Relaxed structures from a DFT study of Hg on Si's site in SiGe (F-43m)

They can include metastable forms and reference structures, such as a clean host or a free molecule. Learned potentials proposed many of the starting structures, and made any amorphous part.

A periodic cell (Ge108HgSi107, charge -2), relaxed in HSE06:
216
Lattice="-0.0001 0 -16.6403 16.6402 0 0.0001 0 -16.6402 0" pbc="T T T"
Ge 16.578 -16.578 -16.578
Ge 2.835 -2.835 -16.579
Si 6.923 -15.263 -15.263
Si 12.483 -15.251 -15.251
Si 4.15 -12.491 -15.263
Si 9.705 -12.481 -15.253
Si 15.251 -12.483 -15.251
Si 1.387 -9.707 -15.255
Si 6.932 -9.708 -15.253
Si 12.481 -9.705 -15.253
Si 4.162 -6.93 -15.252
Si 9.708 -6.932 -15.253
Si 15.263 -6.923 -15.263
Si 6.93 -4.162 -15.251
Si 12.491 -4.15 -15.263
Si 9.707 -1.387 -15.255
Si 1.35 -15.236 -15.236
Si 1.423 -4.178 -15.236
Si 4.178 -1.423 -15.236
Si 15.236 -1.35 -15.236
Ge 5.542 -13.872 -13.872
Ge 11.093 -13.868 -13.868
Ge 2.774 -11.095 -13.868
Ge 8.318 -11.095 -13.867
Ge 13.868 -11.093 -13.868
Ge -0.001 -8.318 -13.868
Ge 5.546 -8.32 -13.868
Ge 11.095 -8.318 -13.867
Ge 8.32 -5.546 -13.868
Ge 13.872 -5.542 -13.872
Ge 0.006 -2.767 -13.89
Ge 11.095 -2.774 -13.868
Ge 2.767 -0.006 -13.89
Ge 8.318 0.001 -13.868
Ge 0.01 -13.842 -13.842
Ge 2.763 -5.572 -13.842
Ge 5.572 -2.763 -13.842
Ge 13.842 -0.01 -13.842
Si 4.15 -15.263 -12.491
Si 9.705 -15.253 -12.481
Si 15.251 -15.251 -12.483
Si 1.384 -12.461 -12.461
Si 6.93 -12.484 -12.484
Si 12.481 -12.481 -12.481
Si 4.161 -9.708 -12.481
Si 9.707 -9.707 -12.481
Si 15.253 -9.705 -12.481
Si 1.389 -6.952 -12.461
Si 6.932 -6.933 -12.481
Si 12.484 -6.93 -12.484
Si 4.162 -4.162 -12.483
Si 9.708 -4.161 -12.481
Si 15.263 -4.15 -12.491
Si 1.387 -1.387 -12.489
Si 6.952 -1.389 -12.461
Si 12.461 -1.384 -12.461
Ge 2.774 -13.868 -11.096
Ge 8.318 -13.867 -11.095
Ge 13.868 -13.868 -11.093
Ge -0.001 -11.084 -11.084
Ge 5.547 -11.095 -11.095
Ge 11.094 -11.094 -11.094
Ge 2.775 -8.33 -11.084
Ge 8.32 -8.32 -11.094
Ge 13.867 -8.318 -11.095
Ge -0.001 -5.546 -11.096
Ge 5.546 -5.546 -11.094
Ge 11.095 -5.547 -11.095
Ge 2.773 -2.773 -11.098
Ge 8.33 -2.775 -11.084
Ge 13.868 -2.774 -11.096
Ge 0.001 -0.001 -11.098
Ge 5.546 0.001 -11.096
Ge 11.084 0.001 -11.084
Si 1.387 -15.255 -9.707
Si 6.932 -15.253 -9.708
Si 12.481 -15.253 -9.705
Si 4.161 -12.481 -9.708
Si 9.707 -12.481 -9.707
Si 15.253 -12.481 -9.705
Si 1.387 -9.707 -9.707
Si 6.932 -9.707 -9.707
Si 12.481 -9.707 -9.707
Si 4.161 -6.932 -9.705
Si 9.707 -6.932 -9.707
Si 15.253 -6.932 -9.708
Si 1.387 -4.159 -9.707
Si 6.932 -4.161 -9.705
Si 12.481 -4.161 -9.708
Si 4.159 -1.387 -9.707
Si 9.707 -1.387 -9.707
Si 15.255 -1.387 -9.707
Ge -0.001 -13.868 -8.318
Ge 5.546 -13.868 -8.32
Ge 11.095 -13.867 -8.318
Ge 2.775 -11.084 -8.33
Ge 8.319 -11.094 -8.319
Ge 13.867 -11.095 -8.318
Ge -0.001 -8.33 -8.33
Ge 5.547 -8.318 -8.318
Ge 11.094 -8.319 -8.319
Ge 2.774 -5.546 -8.318
Ge 8.318 -5.547 -8.318
Ge 13.868 -5.546 -8.32
Ge 0.001 -2.773 -8.316
Ge 5.546 -2.774 -8.318
Ge 11.084 -2.775 -8.33
Ge 2.773 -0.001 -8.316
Ge 8.33 0.001 -8.33
Ge 13.868 0.001 -8.318
Si 1.389 -12.461 -6.953
Si 1.384 -6.952 -6.952
Si 6.952 -1.384 -6.952
Si 12.461 -1.389 -6.952
Si 4.162 -15.251 -6.931
Si 9.708 -15.253 -6.932
Si 15.263 -15.263 -6.923
Si 6.932 -12.481 -6.932
Si 12.484 -12.484 -6.93
Si 4.161 -9.705 -6.932
Si 9.707 -9.707 -6.932
Si 15.253 -9.708 -6.932
Si 6.93 -6.93 -6.93
Si 12.481 -6.932 -6.932
Si 4.15 -4.15 -6.923
Si 9.705 -4.161 -6.932
Si 15.251 -4.162 -6.931
Si 1.387 -1.387 -6.924
Ge 2.763 -13.842 -5.572
Ge 0.01 -5.572 -5.572
Ge 13.842 -2.763 -5.572
Ge 5.572 -0.01 -5.572
Ge 8.32 -13.868 -5.546
Ge 13.872 -13.872 -5.542
Ge -0.001 -11.096 -5.546
Ge 5.546 -11.093 -5.546
Ge 11.095 -11.095 -5.547
Ge 2.774 -8.318 -5.546
Ge 8.318 -8.318 -5.547
Ge 13.868 -8.32 -5.546
Ge 5.542 -5.542 -5.542
Ge 11.093 -5.546 -5.546
Ge 2.767 -2.767 -5.524
Ge 8.318 -2.774 -5.546
Ge 0.006 -0.006 -5.524
Ge 11.096 0.001 -5.546
Si 6.931 -15.251 -4.162
Si 12.491 -15.263 -4.15
Si 1.423 -15.236 -4.178
Si 4.162 -12.483 -4.162
Si 9.708 -12.481 -4.161
Si 15.263 -12.491 -4.15
Si 1.387 -9.707 -4.159
Si 6.932 -9.705 -4.161
Si 12.481 -9.708 -4.161
Si 4.15 -6.923 -4.15
Si 9.706 -6.932 -4.161
Si 15.251 -6.931 -4.162
Si 1.35 -4.178 -4.178
Si 6.923 -4.15 -4.15
Si 12.483 -4.162 -4.162
Si 4.178 -1.35 -4.178
Si 9.707 -1.387 -4.159
Si 15.236 -1.423 -4.178
Ge 2.835 -16.578 -2.835
Ge 0.006 -13.89 -2.767
Ge 11.096 -13.868 -2.774
Ge 5.572 -13.842 -2.763
Ge 2.773 -11.098 -2.773
Ge 8.33 -11.084 -2.775
Ge 13.868 -11.096 -2.774
Ge 0.001 -8.316 -2.773
Ge 5.546 -8.318 -2.774
Ge 11.084 -8.33 -2.775
Ge 13.842 -5.572 -2.763
Ge 2.767 -5.524 -2.767
Ge 8.318 -5.546 -2.774
Ge 5.524 -2.767 -2.767
Ge 11.098 -2.773 -2.773
Ge 16.578 -2.835 -2.835
Ge 8.316 -0.001 -2.773
Ge 13.89 -0.006 -2.767
Si 9.707 -15.255 -1.387
Si 4.178 -15.236 -1.423
Si 15.236 -15.236 -1.35
Si 1.387 -12.489 -1.387
Si 6.952 -12.461 -1.389
Si 12.461 -12.461 -1.384
Si 4.159 -9.707 -1.387
Si 9.707 -9.707 -1.387
Si 15.255 -9.707 -1.387
Si 6.953 -6.952 -1.384
Si 12.461 -6.952 -1.389
Si 1.387 -6.924 -1.387
Si 4.178 -4.178 -1.35
Si 9.707 -4.159 -1.387
Si 15.236 -4.178 -1.423
Hg 1.387 -1.387 -1.387
Si 6.924 -1.387 -1.387
Si 12.489 -1.387 -1.387
Ge 2.767 -13.89 -0.006
Ge 8.318 -13.868 0.001
Ge 13.842 -13.842 -0.01
Ge 0.001 -11.098 -0.001
Ge 5.546 -11.095 0.001
Ge 11.084 -11.084 0.001
Ge 2.773 -8.316 -0.001
Ge 8.33 -8.33 0.001
Ge 13.868 -8.318 0.001
Ge 5.572 -5.572 -0.01
Ge 0.006 -5.524 -0.006
Ge 11.096 -5.546 0.001
Ge 8.316 -2.773 -0.001
Ge 13.89 -2.767 -0.006
Ge 5.524 -0.006 -0.006
Ge 11.098 -0.001 -0.001

A periodic cell (Ge108HgSi107, charge -1, net moment 1 μB), relaxed in HSE06:
216
Lattice="-0.0001 0 -16.6403 16.6402 0 0.0001 0 -16.6402 0" pbc="T T T"
Ge 11.091 -16.638 -16.638
Ge 16.515 -16.588 -16.587
Ge 11.078 -11.084 -16.638
Ge 2.775 -8.322 -16.638
Ge 8.329 -8.335 -16.638
Ge 13.866 -8.323 -16.637
Ge 0.013 -5.547 -16.627
Ge 11.09 -5.547 -16.637
Ge 2.825 -2.898 -16.588
Ge 13.867 -2.76 -16.627
Si 1.344 -15.256 -15.256
Si 6.914 -15.268 -15.268
Si 4.146 -12.499 -15.268
Si 9.699 -12.484 -15.255
Si 15.247 -12.479 -15.251
Si 1.385 -9.71 -15.254
Si 6.93 -9.715 -15.255
Si 12.476 -9.708 -15.251
Si 9.706 -6.937 -15.251
Si 15.255 -6.935 -15.253
Si 6.934 -4.166 -15.251
Si 12.479 -4.158 -15.253
Si 4.158 -1.429 -15.256
Si 9.703 -1.388 -15.254
Si 12.476 -15.25 -15.25
Si 4.164 -6.937 -15.25
Si 1.414 -4.199 -15.213
Si 15.214 -1.359 -15.213
Ge 0.001 -13.855 -13.855
Ge 5.538 -13.875 -13.875
Ge 11.087 -13.867 -13.867
Ge 2.772 -11.102 -13.872
Ge 8.316 -11.098 -13.867
Ge 13.864 -11.092 -13.864
Ge 0 -8.324 -13.864
Ge 5.546 -8.327 -13.867
Ge 11.094 -8.32 -13.864
Ge 8.321 -5.549 -13.864
Ge 13.868 -5.545 -13.867
Ge 0.002 -2.771 -13.882
Ge 5.559 -2.772 -13.855
Ge 11.09 -2.774 -13.864
Ge 2.758 -0.015 -13.897
Ge 8.311 -0.002 -13.872
Ge 2.77 -5.584 -13.831
Ge 13.829 -0.003 -13.831
Si 4.146 -15.268 -12.499
Si 9.699 -15.255 -12.484
Si 15.247 -15.251 -12.479
Si 1.381 -12.471 -12.471
Si 6.927 -12.487 -12.487
Si 12.477 -12.481 -12.481
Si 4.159 -9.715 -12.484
Si 9.705 -9.709 -12.481
Si 15.25 -9.706 -12.478
Si 1.387 -6.959 -12.456
Si 6.932 -6.937 -12.481
Si 12.482 -6.932 -12.479
Si 4.162 -4.166 -12.48
Si 9.707 -4.163 -12.478
Si 15.259 -4.154 -12.486
Si 1.384 -1.389 -12.487
Si 6.943 -1.392 -12.471
Si 12.455 -1.386 -12.456
Ge 11.078 -16.638 -11.084
Ge 2.772 -13.872 -11.102
Ge 8.316 -13.867 -11.098
Ge 13.864 -13.864 -11.092
Ge 5.546 -11.098 -11.098
Ge 11.092 -11.093 -11.093
Ge 16.638 -11.087 -11.087
Ge 2.776 -8.335 -11.084
Ge 8.32 -8.321 -11.093
Ge 13.867 -8.317 -11.091
Ge -0.001 -5.548 -11.094
Ge 5.549 -5.549 -11.092
Ge 11.096 -5.546 -11.091
Ge 2.773 -2.774 -11.098
Ge 8.327 -2.776 -11.087
Ge 13.866 -2.774 -11.094
Ge -0.001 0 -11.098
Ge 5.542 -0.002 -11.102
Si 1.385 -15.254 -9.71
Si 6.93 -15.255 -9.714
Si 12.476 -15.251 -9.708
Si 4.159 -12.484 -9.715
Si 9.705 -12.481 -9.709
Si 15.25 -12.478 -9.706
Si 1.386 -9.705 -9.705
Si 6.933 -9.709 -9.709
Si 12.48 -9.706 -9.706
Si 4.162 -6.937 -9.708
Si 9.708 -6.933 -9.706
Si 15.254 -6.93 -9.703
Si 1.387 -4.16 -9.709
Si 6.936 -4.163 -9.706
Si 12.484 -4.159 -9.703
Si 4.159 -1.388 -9.71
Si 9.708 -1.387 -9.705
Si 15.253 -1.386 -9.708
Ge 2.775 -16.638 -8.322
Ge 8.329 -16.638 -8.335
Ge 13.866 -16.637 -8.323
Ge 0 -13.864 -8.324
Ge 5.546 -13.867 -8.327
Ge 11.094 -13.864 -8.32
Ge 2.776 -11.084 -8.335
Ge 8.32 -11.093 -8.321
Ge 13.867 -11.091 -8.317
Ge 0 -8.322 -8.322
Ge 5.55 -8.32 -8.32
Ge 11.095 -8.318 -8.318
Ge 2.776 -5.547 -8.323
Ge 8.323 -5.546 -8.317
Ge 13.87 -5.543 -8.314
Ge 0.003 -2.77 -8.321
Ge 5.55 -2.774 -8.324
Ge 11.092 -2.774 -8.322
Si 1.387 -12.456 -6.959
Si 6.957 -1.386 -6.959
Si 9.706 -15.251 -6.937
Si 15.255 -15.253 -6.934
Si 4.164 -15.25 -6.937
Si 6.932 -12.481 -6.937
Si 12.482 -12.479 -6.932
Si 4.162 -9.708 -6.937
Si 9.708 -9.706 -6.933
Si 15.254 -9.703 -6.93
Si 1.392 -6.941 -6.941
Si 6.934 -6.932 -6.932
Si 12.483 -6.93 -6.93
Si 4.16 -4.158 -6.934
Si 9.71 -4.159 -6.93
Si 15.26 -4.154 -6.927
Si 1.389 -1.384 -6.934
Si 12.472 -1.381 -6.941
Ge 2.77 -13.831 -5.584
Ge 0.01 -5.555 -5.555
Ge 13.859 -2.763 -5.555
Ge 5.583 -0.003 -5.584
Ge 0.013 -16.627 -5.546
Ge 11.09 -16.637 -5.547
Ge 8.321 -13.864 -5.549
Ge 13.869 -13.867 -5.545
Ge -0.001 -11.094 -5.548
Ge 5.549 -11.092 -5.549
Ge 11.096 -11.091 -5.546
Ge 2.777 -8.323 -5.547
Ge 8.323 -8.317 -5.546
Ge 13.87 -8.314 -5.543
Ge 5.547 -5.545 -5.545
Ge 11.099 -5.543 -5.543
Ge 2.787 -2.76 -5.546
Ge 8.319 -2.774 -5.547
Si 6.934 -15.251 -4.166
Si 12.479 -15.253 -4.158
Si 1.415 -15.213 -4.199
Si 4.162 -12.479 -4.166
Si 9.707 -12.478 -4.163
Si 15.259 -12.486 -4.154
Si 1.387 -9.709 -4.16
Si 6.936 -9.706 -4.163
Si 12.484 -9.703 -4.159
Si 4.16 -6.935 -4.158
Si 9.71 -6.93 -4.159
Si 15.26 -6.927 -4.154
Si 1.407 -4.169 -4.169
Si 6.927 -4.154 -4.154
Si 12.486 -4.154 -4.154
Si 4.2 -1.359 -4.199
Si 9.705 -1.386 -4.16
Si 15.245 -1.367 -4.168
Ge 2.826 -16.587 -2.899
Ge 16.552 -2.862 -2.861
Ge 13.867 -16.627 -2.76
Ge 0.002 -13.882 -2.771
Ge 5.559 -13.854 -2.772
Ge 11.09 -13.864 -2.773
Ge 2.773 -11.098 -2.774
Ge 8.327 -11.087 -2.775
Ge 13.866 -11.094 -2.774
Ge 0.003 -8.321 -2.77
Ge 5.55 -8.324 -2.774
Ge 11.092 -8.322 -2.773
Ge 13.859 -5.555 -2.763
Ge 2.787 -5.547 -2.76
Ge 8.32 -5.548 -2.774
Ge 5.531 -2.771 -2.771
Ge 11.092 -2.77 -2.77
Ge 8.316 0 -2.774
Si 4.158 -15.256 -1.429
Si 9.703 -15.254 -1.388
Si 15.214 -15.213 -1.359
Si 1.384 -12.487 -1.389
Si 6.943 -12.471 -1.392
Si 12.455 -12.456 -1.386
Si 4.159 -9.71 -1.388
Si 9.708 -9.705 -1.387
Si 15.253 -9.709 -1.386
Si 6.957 -6.959 -1.386
Si 1.389 -6.934 -1.384
Si 12.472 -6.941 -1.381
Si 4.2 -4.199 -1.359
Si 9.705 -4.16 -1.386
Si 15.245 -4.169 -1.366
Si 6.927 -1.389 -1.389
Si 12.48 -1.384 -1.384
Hg 1.436 -1.337 -1.338
Ge 2.758 -13.897 -0.015
Ge 8.311 -13.872 -0.001
Ge 13.829 -13.831 -0.003
Ge -0.001 -11.098 0
Ge 5.542 -11.102 -0.002
Ge 5.583 -5.584 -0.003
Ge 8.316 -2.774 0
Ge 5.517 -0.015 -0.015

A periodic cell (Ge108HgSi107, net moment 2 μB), relaxed in HSE06:
216
Lattice="-0.0001 0 -16.6403 16.6402 0 0.0001 0 -16.6402 0" pbc="T T T"
Ge 16.524 -16.524 -16.588
Ge 8.318 -13.87 -16.638
Ge 11.087 -11.087 -16.637
Ge 2.778 -8.32 -16.636
Ge 8.335 -8.335 -16.635
Ge 13.87 -8.317 -16.638
Ge 5.586 -5.586 -16.633
Ge 0.019 -5.537 -16.635
Ge 8.32 -2.778 -16.636
Ge 5.537 -0.019 -16.635
Ge 2.878 -2.877 -16.536
Si 6.927 -15.261 -15.257
Si 12.48 -15.254 -15.257
Si 4.16 -12.482 -15.254
Si 9.707 -12.483 -15.254
Si 15.254 -12.48 -15.256
Si 1.388 -9.706 -15.252
Si 12.483 -9.707 -15.254
Si 15.261 -6.927 -15.257
Si 12.482 -4.16 -15.254
Si 9.706 -1.388 -15.252
Si 1.39 -15.248 -15.247
Si 6.938 -9.713 -15.25
Si 4.169 -6.943 -15.244
Si 9.713 -6.938 -15.25
Si 1.425 -4.201 -15.212
Si 6.943 -4.169 -15.244
Si 4.202 -1.425 -15.212
Si 15.248 -1.39 -15.247
Ge 0 -13.857 -13.858
Ge 5.545 -13.872 -13.869
Ge 11.093 -13.868 -13.867
Ge 2.775 -11.094 -13.866
Ge 8.322 -11.099 -13.864
Ge 13.868 -11.093 -13.867
Ge 0.003 -8.318 -13.866
Ge 5.553 -8.329 -13.861
Ge 11.099 -8.322 -13.864
Ge 8.329 -5.553 -13.861
Ge 13.872 -5.545 -13.869
Ge 0.019 -2.778 -13.877
Ge 11.094 -2.775 -13.866
Ge 2.778 -0.019 -13.877
Ge 8.319 -0.003 -13.866
Ge 13.857 0 -13.857
Ge 2.781 -5.586 -13.827
Ge 5.587 -2.781 -13.827
Si 4.156 -15.261 -12.487
Si 9.705 -15.255 -12.482
Si 15.256 -15.256 -12.482
Si 1.39 -12.473 -12.473
Si 6.933 -12.485 -12.481
Si 12.481 -12.481 -12.483
Si 4.164 -9.713 -12.476
Si 9.709 -9.709 -12.48
Si 15.255 -9.705 -12.482
Si 1.391 -6.958 -12.455
Si 6.937 -6.937 -12.476
Si 12.485 -6.933 -12.481
Si 4.169 -4.169 -12.471
Si 9.713 -4.164 -12.476
Si 15.261 -4.156 -12.487
Si 1.39 -1.39 -12.48
Si 6.958 -1.391 -12.455
Si 12.473 -1.39 -12.473
Ge 2.775 -13.87 -11.096
Ge 8.32 -13.869 -11.094
Ge 13.866 -13.866 -11.097
Ge -0.001 -11.089 -11.093
Ge 5.55 -11.099 -11.091
Ge 11.095 -11.094 -11.093
Ge 2.779 -8.335 -11.079
Ge 8.323 -8.323 -11.091
Ge 13.869 -8.32 -11.094
Ge 5.553 -5.553 -11.084
Ge 0.003 -5.548 -11.095
Ge 11.099 -5.55 -11.091
Ge 2.778 -2.778 -11.094
Ge 8.335 -2.779 -11.079
Ge 13.87 -2.775 -11.096
Ge 0.002 -0.002 -11.095
Ge 5.548 -0.003 -11.095
Ge 11.089 0.001 -11.092
Si 1.386 -15.253 -9.709
Si 6.931 -15.255 -9.708
Si 12.477 -15.251 -9.712
Si 4.16 -12.483 -9.707
Si 9.706 -12.481 -9.708
Si 15.251 -12.477 -9.712
Si 1.387 -9.71 -9.704
Si 6.934 -9.709 -9.705
Si 12.481 -9.706 -9.708
Si 4.164 -6.938 -9.701
Si 9.709 -6.934 -9.705
Si 15.255 -6.931 -9.708
Si 1.388 -4.161 -9.707
Si 6.938 -4.164 -9.701
Si 12.483 -4.16 -9.707
Si 4.161 -1.388 -9.707
Si 9.71 -1.387 -9.704
Si 15.253 -1.386 -9.709
Ge 13.862 -16.638 -8.328
Ge 5.547 -13.868 -8.32
Ge 11.092 -13.866 -8.322
Ge 16.638 -13.862 -8.328
Ge 2.777 -11.087 -8.327
Ge 8.32 -11.094 -8.319
Ge 13.866 -11.092 -8.322
Ge -0.001 -8.321 -8.325
Ge 5.55 -8.322 -8.314
Ge 11.095 -8.32 -8.319
Ge 2.775 -5.547 -8.32
Ge 8.322 -5.55 -8.314
Ge 13.868 -5.547 -8.32
Ge 0 -2.773 -8.324
Ge 5.547 -2.775 -8.32
Ge 11.087 -2.777 -8.327
Ge 2.773 0 -8.324
Ge 8.321 0.001 -8.325
Si 1.38 -12.46 -6.954
Si 12.46 -1.38 -6.953
Si 4.157 -15.254 -6.934
Si 9.702 -15.251 -6.936
Si 15.247 -15.247 -6.944
Si 6.93 -12.481 -6.933
Si 12.478 -12.478 -6.936
Si 4.16 -9.707 -6.93
Si 9.706 -9.706 -6.933
Si 15.251 -9.702 -6.936
Si 1.39 -6.94 -6.94
Si 6.933 -6.933 -6.928
Si 12.481 -6.93 -6.933
Si 4.16 -4.16 -6.932
Si 9.707 -4.16 -6.93
Si 15.254 -4.157 -6.934
Si 1.385 -1.385 -6.938
Si 6.94 -1.39 -6.94
Ge 11.086 -16.638 -5.551
Ge 16.634 -16.634 -5.563
Ge 2.772 -13.835 -5.579
Ge 16.638 -11.086 -5.551
Ge 0 -5.556 -5.557
Ge 13.835 -2.772 -5.579
Ge 5.556 0 -5.557
Ge 8.316 -13.866 -5.548
Ge 13.864 -13.864 -5.55
Ge 5.547 -11.093 -5.545
Ge 11.092 -11.092 -5.548
Ge 2.775 -8.317 -5.543
Ge 8.32 -8.32 -5.544
Ge 13.866 -8.316 -5.548
Ge 5.545 -5.545 -5.542
Ge 11.093 -5.547 -5.545
Ge 2.77 -2.77 -5.549
Ge 8.318 -2.775 -5.543
Si 6.932 -15.256 -4.158
Si 1.371 -15.208 -4.206
Si 12.47 -15.247 -4.166
Si 4.157 -12.48 -4.159
Si 9.702 -12.477 -4.162
Si 15.247 -12.47 -4.166
Si 1.386 -9.704 -4.161
Si 6.931 -9.705 -4.159
Si 12.477 -9.702 -4.162
Si 4.156 -6.927 -4.152
Si 9.705 -6.931 -4.159
Si 15.256 -6.932 -4.158
Si 1.39 -4.167 -4.166
Si 6.927 -4.156 -4.153
Si 12.48 -4.157 -4.159
Si 4.167 -1.39 -4.166
Si 9.704 -1.386 -4.161
Si 15.208 -1.371 -4.206
Ge 2.825 -16.524 -2.89
Ge 16.523 -2.825 -2.89
Ge 13.851 -16.634 -2.78
Ge 5.556 -13.857 -2.773
Ge 11.086 -13.862 -2.775
Ge 16.634 -13.851 -2.78
Ge 2.774 -11.09 -2.773
Ge 8.321 -11.089 -2.774
Ge 13.862 -11.086 -2.775
Ge 0.002 -8.318 -2.771
Ge 5.548 -8.318 -2.771
Ge 11.089 -8.321 -2.774
Ge 13.857 -5.556 -2.773
Ge 2.778 -5.537 -2.754
Ge 8.319 -5.548 -2.771
Ge 5.537 -2.778 -2.754
Ge 11.09 -2.773 -2.773
Ge 8.319 -0.002 -2.771
Si 9.704 -15.253 -1.387
Si 4.167 -15.248 -1.383
Si 15.208 -15.208 -1.402
Si 1.385 -12.475 -1.389
Si 6.94 -12.473 -1.383
Si 12.46 -12.46 -1.393
Si 4.161 -9.706 -1.385
Si 9.71 -9.71 -1.386
Si 15.253 -9.704 -1.387
Si 6.958 -6.958 -1.382
Si 1.39 -6.934 -1.384
Si 12.473 -6.94 -1.383
Si 9.706 -4.161 -1.385
Si 15.248 -4.167 -1.383
Si 6.934 -1.39 -1.384
Si 12.475 -1.385 -1.389
Si 4.201 -4.201 -1.349
Hg 1.435 -1.436 -1.338
Ge 2.77 -13.865 -0.004
Ge 13.835 -13.835 -0.002
Ge 0 -11.09 0
Ge 5.548 -11.094 0.002
Ge 11.094 -5.547 0.002
Ge 13.865 -2.77 -0.004
Ge 11.09 0 0
